Relaxed structures from a DFT study of C on Se's site in free-standing monolayer GeSe (puckered)

They can include metastable forms and reference structures, such as a clean host or a free molecule. Learned potentials proposed many of the starting structures, and made any amorphous part.

A slab (CGe50Se49, charge +2), relaxed in r2SCAN+rVV10:
100
Lattice="18.8253 0 0 0 23.1651 0 0 0 19" pbc="T T F"
Ge 7.528 13.806 8.045
Ge 11.309 13.803 8.043
Ge 0.005 13.814 8.074
Ge 3.758 13.814 8.063
Ge 15.08 13.802 8.053
Ge 0.018 18.539 8.083
Ge 3.74 18.529 8.134
Ge 7.54 18.499 8.08
Ge 11.302 18.502 8.084
Ge 15.093 18.545 8.138
Ge 7.57 0.013 8.249
Ge 11.246 0.012 8.232
Ge 0.012 9.126 8.231
Ge 3.736 9.142 8.218
Ge 7.49 9.182 8.22
Ge 11.318 9.183 8.213
Ge 15.101 9.157 8.218
Se 1.88 12.084 8.229
Se 5.64 12.083 8.22
Se 9.418 12.072 8.207
Se 13.195 12.074 8.214
Se 16.958 12.075 8.224
Se 1.868 16.791 8.219
Se 5.613 16.799 8.161
Se 9.424 16.754 8.152
Se 13.227 16.804 8.172
Se 16.974 16.815 8.223
Ge 14.856 0.083 8.28
Ge 11.267 4.728 8.348
Se 9.402 7.476 8.344
Se 5.704 21.42 8.337
Se 9.407 21.426 8.336
Se 13.116 21.425 8.33
Ge 4.013 0.12 8.384
Se 1.939 2.882 8.404
Se 5.649 2.951 8.41
Se 9.4 2.984 8.417
Se 13.138 2.971 8.403
Ge 0.032 4.561 8.44
Ge 15.064 4.645 8.391
Ge 7.53 4.713 8.378
Se 1.882 7.384 8.438
Se 5.618 7.422 8.405
Se 13.207 7.437 8.382
Se 16.96 7.403 8.429
Se 16.901 21.672 8.385
Se 16.934 2.851 8.461
Ge 3.743 4.639 8.454
Se 1.865 21.903 8.609
C 1.021 0.141 9.565
Ge 18.009 0.209 9.691
Se 0.004 14.424 10.546
Se 3.763 14.443 10.531
Se 7.526 14.447 10.503
Se 11.313 14.442 10.502
Se 15.08 14.439 10.518
Ge 5.644 16.175 10.62
Ge 9.421 16.168 10.608
Ge 13.197 16.167 10.626
Se 3.782 19.048 10.625
Se 7.549 18.997 10.574
Se 11.294 19.012 10.58
Se 15.062 19.064 10.631
Se 0.025 19.174 10.559
Se 7.553 0.608 10.716
Se 11.241 0.596 10.697
Ge 1.735 1.639 10.706
Se 0.008 9.828 10.66
Se 3.761 9.835 10.651
Se 7.525 9.833 10.658
Se 11.304 9.821 10.654
Se 15.074 9.831 10.655
Ge 1.881 11.566 10.711
Ge 5.637 11.57 10.704
Ge 9.418 11.563 10.692
Ge 13.193 11.562 10.698
Ge 16.956 11.563 10.707
Ge 1.879 16.157 10.672
Ge 16.96 16.158 10.676
Se 3.99 0.553 10.84
Se 14.836 0.606 10.765
Se 15.068 5.158 10.837
Se 7.537 5.257 10.839
Se 11.282 5.27 10.812
Ge 5.701 20.749 10.788
Ge 9.414 20.738 10.779
Ge 13.136 20.77 10.78
Ge 16.914 20.792 10.832
Ge 16.867 2.079 10.903
Ge 9.4 2.336 10.878
Ge 5.741 2.402 10.902
Ge 13.033 2.39 10.875
Se 0.01 5.127 10.868
Se 3.758 5.162 10.897
Ge 1.867 6.893 10.942
Ge 16.97 6.887 10.926
Ge 5.617 6.951 10.918
Ge 9.405 7.019 10.851
Ge 13.206 6.953 10.884
Ge 1.961 20.802 10.957

A slab (CGe50Se49, charge +2), relaxed in r2SCAN+rVV10:
100
Lattice="18.8253 0 0 0 23.1651 0 0 0 19" pbc="T T F"
Ge 7.534 13.815 8.049
Ge 11.293 13.815 8.049
Ge 0.001 13.815 8.078
Ge 3.776 13.81 8.064
Ge 15.051 13.81 8.064
Se 5.641 16.806 8.147
Se 9.413 16.814 8.146
Se 13.186 16.806 8.147
Ge 0.001 18.45 8.054
Ge 3.744 18.496 8.069
Ge 15.083 18.496 8.069
Ge 7.53 18.555 8.056
Ge 11.297 18.555 8.056
Ge 3.781 0.095 8.225
Ge 15.047 0.094 8.225
Ge 0.001 9.166 8.249
Se 1.887 12.085 8.228
Se 5.658 12.078 8.229
Se 9.413 12.083 8.221
Se 13.168 12.078 8.229
Se 16.939 12.085 8.228
Se 1.887 16.73 8.151
Se 16.94 16.729 8.151
Se 5.626 21.472 8.222
Se 9.414 21.498 8.241
Se 13.202 21.472 8.222
Ge 7.515 0.062 8.257
Ge 11.312 0.062 8.258
Ge 3.778 9.175 8.26
Ge 7.536 9.173 8.276
Ge 11.291 9.173 8.276
Ge 15.049 9.175 8.259
Se 1.844 21.492 8.284
Se 16.984 21.491 8.284
Se 5.616 2.888 8.444
Se 13.21 2.888 8.445
Se 1.877 3.004 8.44
Se 16.949 3.004 8.442
Ge 7.528 4.599 8.399
Ge 11.299 4.599 8.399
Ge 0 4.717 8.397
Ge 3.769 4.674 8.424
Ge 15.057 4.674 8.426
Se 1.893 7.44 8.442
Se 16.933 7.44 8.441
Se 9.414 2.855 8.454
Se 5.652 7.444 8.454
Se 9.413 7.443 8.458
Se 13.174 7.444 8.454
Ge 0.001 22.898 8.892
C 0.002 1.021 10.176
Se 0.001 14.438 10.548
Se 3.782 14.448 10.53
Se 15.045 14.448 10.53
Se 7.537 14.474 10.508
Se 11.29 14.474 10.508
Se 0.001 19.01 10.549
Se 7.522 19.121 10.532
Se 11.305 19.12 10.533
Ge 1.89 16.168 10.616
Ge 5.653 16.198 10.607
Ge 9.413 16.219 10.601
Ge 13.174 16.198 10.607
Ge 16.937 16.168 10.616
Se 3.761 19.067 10.557
Se 15.066 19.067 10.557
Se 3.688 0.472 10.68
Se 7.496 0.508 10.748
Se 11.331 0.508 10.748
Se 15.139 0.472 10.68
Se 0.001 9.853 10.686
Se 3.77 9.857 10.698
Se 7.535 9.857 10.712
Se 11.291 9.857 10.712
Se 15.057 9.857 10.698
Ge 1.885 11.587 10.711
Ge 5.653 11.592 10.716
Ge 9.413 11.596 10.711
Ge 13.174 11.592 10.716
Ge 16.942 11.587 10.71
Ge 9.413 20.85 10.685
Ge 13.194 20.85 10.671
Ge 5.633 20.85 10.671
Ge 1.593 2.072 10.814
Ge 17.234 2.071 10.816
Ge 1.878 20.739 10.778
Ge 16.95 20.739 10.779
Ge 5.56 2.223 10.904
Ge 9.413 2.225 10.915
Ge 13.267 2.223 10.906
Se 7.526 5.148 10.86
Se 11.301 5.149 10.86
Se 0 5.183 10.857
Se 3.765 5.179 10.878
Se 15.062 5.181 10.879
Ge 1.886 6.927 10.942
Ge 9.413 6.885 10.945
Ge 16.941 6.928 10.942
Ge 5.654 6.91 10.951
Ge 13.173 6.911 10.951

A slab (CGe50Se49, charge +2), relaxed in r2SCAN+rVV10:
100
Lattice="18.8253 0 0 0 23.1651 0 0 0 19" pbc="T T F"
Ge 0.003 4.616 7.994
Ge 3.814 4.581 8.015
Ge 15.018 4.581 8.011
Ge 0.004 9.191 7.964
Ge 3.773 9.203 7.992
Ge 7.545 9.215 8.007
Ge 11.285 9.215 8.006
Ge 15.059 9.203 7.989
Se 1.912 2.906 8.099
Se 16.921 2.906 8.095
Ge 7.536 4.488 8.088
Ge 11.295 4.489 8.086
Se 1.89 7.454 8.075
Se 5.665 7.483 8.102
Se 9.415 7.462 8.108
Se 13.166 7.483 8.095
Se 16.943 7.455 8.069
Ge 7.538 13.894 8.14
Ge 11.297 13.893 8.14
Ge 15.049 13.888 8.149
Se 5.662 12.147 8.187
Se 13.171 12.146 8.189
Se 1.893 12.159 8.17
Se 9.417 12.161 8.199
Se 16.938 12.158 8.171
Ge 0.002 13.891 8.163
Ge 3.783 13.89 8.15
Ge 3.775 0.042 8.329
Ge 15.058 0.041 8.326
Se 5.636 2.772 8.26
Se 9.416 2.756 8.302
Se 13.195 2.774 8.256
Ge 7.52 23.146 8.342
Ge 11.312 23.144 8.339
Se 1.887 16.756 8.408
Se 5.646 16.844 8.402
Se 13.187 16.847 8.402
Se 16.945 16.758 8.407
Se 9.417 16.87 8.41
Ge 0.004 18.477 8.355
Ge 3.743 18.522 8.366
Ge 15.091 18.524 8.366
Ge 7.527 18.601 8.374
Ge 11.305 18.602 8.374
Se 5.618 21.412 8.428
Se 9.416 21.411 8.432
Se 13.215 21.41 8.425
Se 1.845 21.441 8.508
Se 16.988 21.441 8.507
Ge 0.003 22.876 9.053
C 0.003 1.179 10.11
Se 0.004 9.767 10.449
Ge 1.623 2.263 10.532
Ge 17.208 2.264 10.53
Se 0.001 5.098 10.483
Se 3.766 5.174 10.479
Se 7.526 5.183 10.527
Se 11.307 5.185 10.525
Se 15.064 5.176 10.475
Ge 1.878 6.879 10.539
Ge 16.955 6.879 10.533
Se 3.761 9.762 10.479
Se 7.538 9.769 10.495
Se 11.295 9.766 10.495
Se 15.071 9.757 10.477
Ge 5.643 6.921 10.569
Ge 9.416 6.914 10.571
Ge 13.189 6.924 10.561
Ge 1.882 11.496 10.606
Ge 5.648 11.493 10.628
Ge 9.417 11.504 10.641
Ge 13.184 11.488 10.629
Ge 16.949 11.493 10.608
Se 3.785 14.374 10.648
Se 7.537 14.416 10.63
Se 11.296 14.417 10.63
Se 15.047 14.375 10.646
Se 3.673 0.6 10.736
Se 15.158 0.6 10.733
Se 0.003 14.356 10.665
Se 7.501 0.582 10.786
Se 11.333 0.582 10.783
Ge 5.578 2.326 10.767
Ge 9.417 2.306 10.804
Ge 13.255 2.327 10.762
Ge 5.65 16.125 10.845
Ge 9.417 16.15 10.844
Ge 13.183 16.126 10.843
Se 0.004 19.016 10.842
Se 3.757 19.072 10.84
Se 7.517 19.143 10.835
Se 11.317 19.144 10.835
Se 15.075 19.074 10.84
Ge 1.891 16.079 10.855
Ge 16.941 16.08 10.855
Ge 5.622 20.874 10.915
Ge 9.416 20.879 10.923
Ge 13.21 20.875 10.913
Ge 1.88 20.745 11.036
Ge 16.953 20.746 11.035

A slab (CGe50Se49, charge +2, net moment 2 μB), relaxed in r2SCAN+rVV10:
100
Lattice="18.8253 0 0 0 23.1651 0 0 0 19" pbc="T T F"
Ge 0.001 4.666 8.143
Ge 3.775 0.039 8.185
Ge 11.31 -0.001 8.2
Ge 15.054 0.044 8.192
Se 1.893 2.955 8.222
Se 16.933 2.953 8.22
Ge 3.784 4.636 8.167
Ge 7.527 4.555 8.186
Ge 11.3 4.553 8.186
Ge 15.042 4.633 8.167
Ge -0.001 9.214 8.178
Ge 3.777 9.222 8.196
Ge 7.541 9.222 8.21
Ge 11.287 9.223 8.21
Ge 15.05 9.222 8.196
Ge 0.001 13.858 8.232
Ge 3.776 13.854 8.214
Ge 7.533 13.858 8.193
Ge 11.293 13.859 8.194
Ge 15.051 13.855 8.215
Ge 0 18.441 8.216
Ge 3.744 18.486 8.224
Ge 11.301 18.55 8.209
Ge 15.083 18.484 8.222
Ge 7.528 18.551 8.209
Ge 7.516 23.163 8.198
Se 5.625 2.837 8.274
Se 9.413 2.815 8.288
Se 13.201 2.833 8.273
Se 1.89 7.481 8.271
Se 5.658 7.493 8.297
Se 9.414 7.478 8.307
Se 13.168 7.493 8.3
Se 16.935 7.482 8.275
Se 1.888 12.126 8.31
Se 5.656 12.118 8.31
Se 9.413 12.126 8.306
Se 13.17 12.119 8.309
Se 16.94 12.127 8.309
Se 1.886 16.723 8.327
Se 16.941 16.721 8.328
Se 5.642 16.8 8.315
Se 9.414 16.816 8.316
Se 13.185 16.798 8.318
Se 1.844 21.437 8.336
Se 5.622 21.414 8.25
Se 9.413 21.43 8.26
Se 13.206 21.418 8.251
Se 16.984 21.44 8.337
Ge 0.003 22.888 8.861
C 0.003 1.07 10.08
Se 3.687 0.518 10.622
Se 15.141 0.52 10.63
Ge 1.606 2.149 10.622
Ge 17.226 2.15 10.619
Se 0 5.144 10.626
Se 3.764 5.163 10.639
Se 15.061 5.16 10.639
Se 7.498 0.535 10.673
Se 11.326 0.534 10.676
Ge 5.568 2.266 10.747
Ge 13.258 2.266 10.747
Se 7.524 5.137 10.652
Se 11.303 5.135 10.651
Ge 1.881 6.89 10.739
Ge 16.944 6.887 10.743
Se 0.001 9.789 10.652
Se 3.767 9.79 10.669
Se 7.538 9.799 10.678
Se 11.289 9.801 10.679
Se 15.059 9.794 10.668
Se 0.001 14.419 10.707
Se 3.783 14.432 10.684
Se 15.044 14.429 10.686
Se 7.536 14.464 10.658
Se 11.29 14.462 10.659
Se 0.001 19.034 10.692
Se 3.762 19.093 10.691
Se 15.065 19.094 10.689
Se 7.519 19.152 10.667
Se 11.309 19.154 10.667
Ge 5.627 20.885 10.726
Ge 9.414 20.887 10.732
Ge 13.201 20.888 10.726
Ge 9.412 2.259 10.76
Ge 5.647 6.89 10.765
Ge 9.414 6.866 10.768
Ge 13.179 6.887 10.768
Ge 1.883 11.522 10.774
Ge 5.651 11.527 10.779
Ge 9.413 11.54 10.778
Ge 13.175 11.53 10.778
Ge 16.944 11.523 10.773
Ge 1.891 16.15 10.801
Ge 16.937 16.148 10.802
Ge 5.652 16.184 10.785
Ge 9.413 16.206 10.778
Ge 13.175 16.182 10.787
Ge 1.876 20.771 10.857
Ge 16.951 20.773 10.857

A slab (CGe50Se49), relaxed in r2SCAN+rVV10:
100
Lattice="18.8253 0 0 0 23.1651 0 0 0 19" pbc="T T F"
Ge 0.001 4.617 8.113
Ge 3.788 0.011 8.193
Ge 15.038 0.013 8.195
Ge 7.517 4.547 8.215
Ge 11.31 4.547 8.216
Ge 3.778 4.611 8.157
Ge 15.051 4.608 8.158
Ge 0.001 9.244 8.247
Ge 0.001 18.435 8.25
Ge 7.527 18.529 8.25
Ge 11.301 18.529 8.25
Ge 7.526 23.13 8.205
Ge 11.3 23.13 8.205
Se 5.626 2.825 8.326
Se 9.413 2.828 8.334
Se 13.201 2.825 8.326
Se 1.902 2.92 8.287
Se 16.927 2.917 8.285
Ge 3.784 9.241 8.26
Ge 7.55 9.223 8.271
Ge 11.278 9.222 8.271
Ge 15.043 9.24 8.261
Ge 0.001 13.85 8.293
Ge 3.777 13.853 8.285
Ge 7.531 13.878 8.282
Ge 11.297 13.878 8.283
Ge 15.05 13.853 8.286
Ge 3.738 18.482 8.266
Ge 15.089 18.482 8.266
Se 1.845 21.424 8.344
Se 5.633 21.392 8.306
Se 9.413 21.402 8.342
Se 13.194 21.393 8.306
Se 16.981 21.425 8.344
Se 1.892 7.524 8.364
Se 5.665 7.515 8.391
Se 9.414 7.475 8.399
Se 13.163 7.514 8.393
Se 16.935 7.523 8.364
Se 1.891 12.131 8.423
Se 5.664 12.136 8.43
Se 13.163 12.136 8.43
Se 16.937 12.131 8.423
Se 9.414 12.163 8.435
Se 1.885 16.726 8.415
Se 16.942 16.725 8.415
Se 5.631 16.799 8.404
Se 9.414 16.799 8.395
Se 13.196 16.799 8.405
Ge 0 22.903 8.814
C 0.001 1.025 10.095
Se 3.691 0.491 10.618
Se 15.134 0.493 10.62
Se 0 5.143 10.58
Se 3.761 5.153 10.619
Se 15.066 5.151 10.62
Se 7.503 0.538 10.66
Se 11.322 0.539 10.66
Ge 1.592 2.097 10.667
Ge 17.236 2.098 10.667
Se 7.518 5.119 10.671
Se 11.309 5.119 10.671
Se 0.001 9.798 10.712
Se 3.774 9.799 10.723
Se 7.546 9.804 10.73
Se 11.282 9.804 10.73
Se 15.053 9.8 10.724
Se 3.778 14.449 10.74
Se 15.049 14.449 10.741
Se 7.53 14.498 10.731
Se 11.297 14.498 10.731
Se 0 19.071 10.699
Se 3.748 19.123 10.712
Se 7.516 19.139 10.691
Se 11.311 19.14 10.692
Se 15.079 19.124 10.712
Ge 5.562 2.241 10.782
Ge 13.263 2.242 10.782
Ge 9.413 2.254 10.791
Ge 9.414 6.833 10.839
Ge 1.875 6.865 10.801
Ge 5.638 6.861 10.833
Ge 13.19 6.86 10.834
Ge 16.951 6.864 10.801
Se 0.001 14.434 10.752
Ge 5.633 20.883 10.777
Ge 9.413 20.862 10.805
Ge 13.194 20.884 10.777
Ge 1.887 11.519 10.873
Ge 5.659 11.523 10.881
Ge 9.414 11.539 10.887
Ge 13.168 11.523 10.881
Ge 16.94 11.52 10.874
Ge 1.886 16.158 10.877
Ge 5.639 16.204 10.865
Ge 9.413 16.231 10.852
Ge 13.188 16.205 10.866
Ge 16.941 16.158 10.878
Ge 1.868 20.812 10.852
Ge 16.959 20.813 10.852

A slab (CGe50Se49, charge +1, net moment 1 μB), relaxed in r2SCAN+rVV10:
100
Lattice="18.8253 0 0 0 23.1651 0 0 0 19" pbc="T T F"
Ge 0.001 13.833 8.13
Ge 3.777 13.834 8.12
Ge 15.05 13.834 8.122
Ge 7.532 13.851 8.113
Ge 11.295 13.851 8.114
Ge 0 18.459 8.147
Ge 7.527 18.56 8.149
Ge 0 9.191 8.204
Ge 3.78 9.193 8.216
Ge 7.543 9.183 8.229
Ge 11.283 9.183 8.229
Ge 15.046 9.193 8.217
Se 5.635 16.818 8.247
Se 9.414 16.824 8.242
Se 13.192 16.819 8.249
Ge 3.739 18.505 8.162
Ge 15.088 18.505 8.164
Ge 11.3 18.561 8.151
Ge 7.522 0.021 8.269
Ge 11.306 0.02 8.27
Ge 3.786 0.067 8.254
Ge 15.041 0.068 8.256
Ge 3.774 4.626 8.294
Ge 7.523 4.561 8.318
Ge 11.304 4.562 8.32
Ge 15.052 4.628 8.296
Ge 0 4.651 8.262
Se 1.89 12.108 8.265
Se 5.662 12.109 8.273
Se 9.413 12.127 8.275
Se 13.165 12.109 8.274
Se 16.937 12.108 8.266
Se 1.884 16.743 8.258
Se 16.942 16.741 8.258
Se 5.628 21.441 8.292
Se 13.199 21.441 8.294
Se 1.844 21.471 8.34
Se 9.414 21.454 8.319
Se 16.983 21.472 8.342
Se 5.623 2.844 8.412
Se 9.414 2.833 8.424
Se 13.203 2.845 8.415
Se 1.889 2.944 8.382
Se 16.936 2.945 8.385
Se 9.413 7.444 8.404
Se 1.892 7.469 8.375
Se 5.659 7.467 8.397
Se 13.167 7.467 8.398
Se 16.934 7.47 8.377
Ge 0.002 22.906 8.902
C 0.003 1.033 10.179
Se 0.001 14.426 10.598
Se 3.78 14.442 10.583
Se 15.047 14.442 10.585
Se 7.533 14.484 10.57
Se 11.293 14.484 10.57
Se 0.001 19.031 10.627
Se 3.752 19.084 10.635
Se 7.517 19.116 10.616
Se 11.309 19.116 10.617
Se 15.075 19.083 10.638
Se 3.691 0.483 10.696
Se 7.501 0.522 10.743
Se 11.326 0.521 10.744
Se 15.138 0.482 10.697
Se 0.001 5.168 10.723
Se 3.762 5.174 10.748
Se 15.064 5.176 10.75
Se 0.001 9.834 10.651
Se 3.772 9.835 10.663
Se 7.541 9.836 10.672
Se 11.286 9.836 10.672
Se 15.054 9.835 10.664
Ge 1.886 11.562 10.733
Ge 5.656 11.565 10.743
Ge 9.413 11.575 10.746
Ge 13.17 11.565 10.744
Ge 16.941 11.562 10.734
Ge 1.887 16.153 10.715
Ge 5.644 16.195 10.701
Ge 9.413 16.221 10.692
Ge 13.182 16.195 10.703
Ge 16.94 16.153 10.716
Ge 5.633 20.853 10.747
Ge 13.194 20.853 10.749
Ge 1.598 2.097 10.771
Ge 17.233 2.096 10.773
Se 7.521 5.145 10.77
Se 11.305 5.146 10.772
Ge 1.874 20.764 10.836
Ge 9.413 20.841 10.768
Ge 16.954 20.763 10.837
Ge 5.564 2.235 10.876
Ge 9.414 2.239 10.887
Ge 13.264 2.233 10.878
Ge 1.88 6.906 10.85
Ge 5.644 6.898 10.872
Ge 9.413 6.873 10.875
Ge 13.182 6.9 10.874
Ge 16.947 6.906 10.852

A slab (CGe50Se49, charge +1, net moment 1 μB), relaxed in r2SCAN+rVV10:
100
Lattice="18.8253 0 0 0 23.1651 0 0 0 19" pbc="T T F"
Se 16.859 3.185 7.889
Ge 0.045 23.041 7.981
Ge 0.047 4.695 8.148
Ge 15.17 23.022 8.133
Ge 14.9 4.804 8.17
Ge 3.778 23.025 8.23
Se 13.192 2.896 8.322
Ge 11.277 4.59 8.3
Ge 7.528 23.115 8.332
Ge 11.359 23.138 8.328
Ge 15.025 9.311 8.421
Ge 18.792 9.319 8.443
Ge 0.014 18.404 8.376
Ge 15.068 18.423 8.419
Se 1.893 21.323 8.437
Se 9.415 2.854 8.48
Se 5.601 3.057 8.519
Ge 7.604 4.657 8.45
Se 5.524 7.267 8.512
Se 13.142 7.58 8.537
Se 16.918 7.574 8.489
Ge 7.478 9.11 8.472
Ge 3.744 9.187 8.459
Ge 11.262 9.293 8.484
Ge 3.794 13.838 8.496
Ge 7.508 13.828 8.516
Ge 11.239 13.809 8.488
Ge 0.02 13.854 8.472
Ge 15.029 13.86 8.472
Ge 3.776 18.484 8.457
Ge 7.56 18.501 8.471
Ge 11.312 18.485 8.451
Se 5.684 21.333 8.483
Se 17.018 21.332 8.503
Se 9.444 21.436 8.514
Se 13.242 21.391 8.475
Se 1.402 2.546 8.624
Ge 3.916 4.916 8.562
Se 9.402 7.491 8.557
Se 1.825 7.552 8.57
Se 1.907 12.109 8.608
Se 9.355 12.056 8.62
Se 13.143 12.106 8.599
Se 16.932 12.147 8.592
Se 1.92 16.712 8.59
Se 13.163 16.727 8.625
Se 16.942 16.678 8.562
Se 5.67 16.781 8.639
Se 9.436 16.764 8.648
Se 5.652 12.088 8.674
C 0.235 1.193 9.575
Ge 17.357 2.201 10.083
Se 15.373 0.693 10.522
Se 18.723 5.089 10.637
Se 3.733 0.472 10.674
Se 15.068 5.127 10.667
Se 7.498 0.604 10.78
Se 11.428 0.601 10.768
Ge 13.351 2.35 10.771
Se 11.325 5.123 10.78
Se 0.016 19.034 10.816
Ge 5.554 2.273 10.948
Ge 9.462 2.278 10.933
Se 7.544 5.144 10.932
Ge 16.908 6.869 10.905
Se 7.467 9.634 10.917
Se 3.744 9.718 10.922
Se 15.051 9.814 10.895
Se 18.792 9.827 10.911
Se 0.015 14.418 10.93
Se 3.786 14.438 10.948
Se 11.263 14.382 10.945
Se 15.043 14.418 10.936
Se 3.747 19.148 10.902
Se 15.098 19.077 10.864
Se 7.567 19.15 10.907
Se 11.346 19.185 10.886
Ge 1.837 20.835 10.915
Ge 1.551 1.785 11.038
Se 3.662 5.146 10.999
Ge 5.628 6.849 11.031
Ge 1.737 6.867 10.999
Ge 9.459 6.865 11.017
Ge 13.196 6.857 10.964
Se 11.27 9.783 10.957
Se 7.534 14.452 10.965
Ge 16.947 16.149 11.033
Ge 16.995 20.785 10.971
Ge 5.658 20.872 10.973
Ge 9.444 20.899 10.99
Ge 13.264 20.869 10.954
Ge 5.632 11.428 11.111
Ge 9.342 11.437 11.069
Ge 1.885 11.508 11.057
Ge 13.165 11.538 11.057
Ge 16.915 11.569 11.05
Ge 13.148 16.128 11.081
Ge 1.897 16.163 11.058
Ge 5.655 16.185 11.094
Ge 9.422 16.164 11.103

A slab (CGe50Se49), relaxed in HSE06:
100
Lattice="18.9911 0 0 0 23.0254 0 0 0 19" pbc="T T F"
Ge 0 4.588 8.144
Ge 3.818 0.049 8.235
Ge 15.173 0.05 8.236
Ge 7.578 4.5 8.234
Ge 11.413 4.5 8.234
Ge 3.802 4.575 8.177
Ge 15.189 4.573 8.178
Ge 11.374 9.15 8.234
Ge 0 9.177 8.215
Ge 3.819 9.173 8.227
Ge 7.619 9.15 8.234
Ge 15.173 9.173 8.227
Ge 0 13.763 8.245
Ge 3.81 13.768 8.234
Ge 7.598 13.796 8.224
Ge 11.394 13.796 8.224
Ge 15.181 13.768 8.234
Ge 0 18.328 8.237
Ge 3.769 18.377 8.244
Ge 7.589 18.446 8.228
Ge 11.402 18.446 8.228
Ge 15.222 18.377 8.244
Ge 7.591 23.014 8.235
Ge 11.4 23.014 8.235
Se 5.666 2.778 8.343
Se 9.495 2.782 8.345
Se 13.324 2.778 8.344
Se 1.915 2.889 8.302
Se 17.076 2.888 8.302
Se 1.909 7.456 8.328
Se 17.082 7.456 8.328
Se 5.68 16.701 8.346
Se 9.495 16.714 8.334
Se 13.312 16.701 8.346
Se 1.848 21.303 8.349
Se 5.673 21.278 8.298
Se 9.495 21.279 8.329
Se 13.318 21.279 8.298
Se 5.717 7.445 8.356
Se 9.496 7.397 8.367
Se 13.276 7.445 8.357
Se 1.908 12.042 8.352
Se 17.084 12.043 8.352
Se 5.716 12.05 8.358
Se 9.496 12.08 8.361
Se 13.276 12.051 8.358
Se 1.9 16.615 8.364
Se 17.091 16.616 8.364
Se 17.143 21.304 8.35
Ge 0 22.724 8.89
C 0 1.011 10.125
Se 0 5.122 10.609
Se 3.797 5.129 10.635
Se 15.195 5.128 10.636
Se 3.718 0.467 10.666
Se 7.568 0.514 10.697
Se 11.422 0.514 10.698
Se 15.272 0.468 10.666
Ge 1.594 2.092 10.693
Ge 17.397 2.092 10.694
Se 7.582 5.078 10.683
Se 11.409 5.077 10.683
Se 0 9.737 10.675
Se 3.812 9.738 10.686
Se 7.615 9.744 10.686
Se 11.377 9.744 10.686
Se 15.18 9.739 10.685
Se 0 14.325 10.706
Se 3.815 14.344 10.691
Se 15.177 14.345 10.69
Se 7.599 14.404 10.673
Se 11.392 14.404 10.673
Se 0 18.923 10.697
Se 3.784 18.981 10.697
Se 7.578 19.013 10.676
Se 11.412 19.013 10.676
Se 15.207 18.981 10.697
Ge 5.607 2.219 10.803
Ge 9.495 2.234 10.805
Ge 13.383 2.219 10.803
Ge 1.894 6.846 10.777
Ge 5.69 6.835 10.807
Ge 9.496 6.793 10.815
Ge 13.302 6.835 10.807
Ge 17.097 6.845 10.777
Ge 1.905 11.459 10.807
Ge 5.712 11.464 10.813
Ge 9.496 11.481 10.816
Ge 13.28 11.464 10.813
Ge 17.087 11.459 10.807
Ge 1.903 16.049 10.824
Ge 17.089 16.049 10.823
Ge 5.691 16.105 10.804
Ge 9.496 16.142 10.786
Ge 13.301 16.106 10.803
Ge 9.495 20.737 10.786
Ge 5.679 20.76 10.761
Ge 13.311 20.76 10.761
Ge 1.893 20.657 10.855
Ge 17.098 20.658 10.856

A slab (CGe50Se49, charge -1, net moment 1 μB), relaxed in r2SCAN+rVV10:
100
Lattice="18.8253 0 0 0 23.1651 0 0 0 19" pbc="T T F"
Ge 0 4.607 8.107
Ge 3.761 23.051 8.061
Ge 7.523 23.077 8.116
Ge 11.304 23.077 8.117
Ge 15.066 23.052 8.062
Ge 3.752 4.615 8.162
Ge 7.51 4.571 8.19
Ge 11.319 4.571 8.192
Ge 15.074 4.615 8.165
Ge 0 18.471 8.212
Ge 7.534 18.478 8.246
Ge 11.293 18.478 8.246
Se 5.669 21.316 8.222
Se 13.158 21.317 8.222
Se 1.851 21.362 8.237
Se 16.976 21.362 8.237
Se 1.892 2.925 8.253
Se 5.624 2.855 8.265
Se 9.414 2.858 8.273
Se 13.204 2.854 8.269
Se 16.934 2.924 8.255
Ge 7.54 9.248 8.329
Ge 11.287 9.248 8.329
Ge 0.001 9.257 8.303
Ge 3.773 9.258 8.315
Ge 15.054 9.258 8.316
Ge 0 13.879 8.337
Ge 3.771 13.875 8.338
Ge 15.055 13.875 8.339
Ge 3.746 18.511 8.265
Ge 15.08 18.51 8.264
Se 9.414 21.362 8.278
Ge 0.002 23.153 8.286
Se 1.888 7.54 8.406
Se 5.656 7.536 8.43
Se 9.414 7.511 8.437
Se 13.171 7.536 8.431
Se 16.938 7.54 8.407
Ge 7.526 13.892 8.353
Ge 11.301 13.892 8.354
Se 1.891 16.749 8.409
Se 9.413 16.733 8.412
Se 16.935 16.748 8.409
Se 5.629 16.779 8.427
Se 13.197 16.778 8.427
Se 1.885 12.153 8.477
Se 5.654 12.15 8.489
Se 9.413 12.175 8.494
Se 13.172 12.15 8.49
Se 16.942 12.154 8.478
C 0.002 0.862 9.992
Se 3.716 0.432 10.482
Se 15.112 0.429 10.484
Se 7.508 0.523 10.562
Se 11.319 0.522 10.563
Ge 1.526 1.953 10.625
Ge 17.301 1.952 10.626
Se 0.001 5.118 10.592
Se 3.755 5.128 10.637
Se 15.072 5.129 10.639
Se 0 19.119 10.632
Ge 5.54 2.19 10.697
Ge 9.414 2.228 10.712
Ge 13.288 2.188 10.7
Se 7.518 5.107 10.658
Se 11.31 5.108 10.66
Se 7.526 19.123 10.671
Se 11.3 19.123 10.671
Se 3.737 19.175 10.694
Se 15.089 19.175 10.693
Ge 1.837 20.913 10.701
Ge 5.636 20.889 10.707
Ge 13.19 20.888 10.707
Ge 16.99 20.914 10.701
Ge 1.866 6.832 10.834
Ge 16.961 6.833 10.835
Se 0.001 9.813 10.767
Se 3.766 9.813 10.778
Se 7.538 9.818 10.787
Se 11.288 9.818 10.788
Se 15.061 9.814 10.78
Se 0.001 14.49 10.781
Se 3.764 14.488 10.781
Se 7.522 14.504 10.796
Se 11.303 14.504 10.797
Se 15.062 14.488 10.782
Ge 9.413 20.844 10.75
Ge 5.63 6.834 10.858
Ge 9.413 6.814 10.86
Ge 13.197 6.835 10.859
Ge 1.882 11.538 10.923
Ge 5.649 11.538 10.934
Ge 13.177 11.538 10.935
Ge 16.945 11.538 10.924
Ge 9.413 11.551 10.939
Ge 1.882 16.226 10.871
Ge 5.636 16.234 10.886
Ge 9.413 16.237 10.876
Ge 13.19 16.234 10.887
Ge 16.944 16.226 10.871
